Relaxed structures: RuAl(110) on CaO(110) (rock salt structure)

The metal film is strained to fit the substrate, and the learned potential PET-MAD placed it. DFT then relaxed the substrate's upper half and the film's two nearest planes, with the rest of the film rigid.

The substrate's slab alone (15 Ca and 15 O atoms), relaxed in r2SCAN+rVV10:
30
Lattice="3.3798 4.7797 0 -6.7596 4.7797 0 0 0 26.4534" pbc="T T F"
Ca -1.693 2.391 5.5
Ca 1.687 2.391 5.5
O -5.069 4.779 5.531
O -1.689 4.779 5.531
O 1.691 4.779 5.531
Ca -1.693 7.17 5.5
O -3.38 2.39 7.043
O -0.001 2.39 7.043
Ca -3.379 4.778 7.042
Ca 0.001 4.778 7.042
O -3.381 7.17 7.043
Ca -3.379 9.558 7.042
Ca -1.69 2.39 8.795
Ca 1.69 2.39 8.795
O -5.07 4.78 8.795
O -1.69 4.78 8.795
O 1.69 4.78 8.795
Ca -1.69 7.17 8.795
O -3.381 2.39 10.554
O -0.001 2.39 10.554
Ca -6.758 4.78 10.551
Ca -3.378 4.78 10.551
Ca 0.002 4.78 10.551
O -3.381 7.17 10.554
Ca -1.691 2.395 12.093
Ca 1.689 2.395 12.093
O -5.071 4.771 12.06
O -1.691 4.771 12.06
O 1.689 4.771 12.06
Ca -1.691 7.175 12.093

The strained film alone (16 Al and 16 Ru atoms), relaxed in r2SCAN+rVV10:
32
Lattice="3.3798 4.7797 0 -6.7596 4.7797 0 0 0 26.4534" pbc="T T F"
Al -0.999 1.063 14.116
Al -4.379 3.453 14.116
Ru -1.844 3.453 14.104
Al 0.691 3.453 14.116
Ru -5.224 5.843 14.104
Al -2.689 5.843 14.116
Ru -0.154 5.843 14.104
Ru -3.534 8.233 14.104
Al -2.689 2.258 16.233
Ru -0.154 2.258 16.232
Al -6.069 4.648 16.233
Ru -3.534 4.648 16.232
Al -0.999 4.648 16.233
Ru 1.536 4.648 16.232
Al -4.379 7.038 16.233
Ru -1.844 7.038 16.232
Al -0.999 1.063 18.34
Al -4.379 3.453 18.34
Ru -1.844 3.453 18.34
Al 0.691 3.453 18.34
Ru -5.224 5.843 18.34
Al -2.689 5.843 18.34
Ru -0.154 5.843 18.34
Ru -3.534 8.233 18.34
Al -2.689 2.258 20.445
Ru -0.154 2.258 20.445
Al -6.069 4.648 20.445
Ru -3.534 4.648 20.445
Al -0.999 4.648 20.445
Ru 1.536 4.648 20.445
Al -4.379 7.038 20.445
Ru -1.844 7.038 20.445
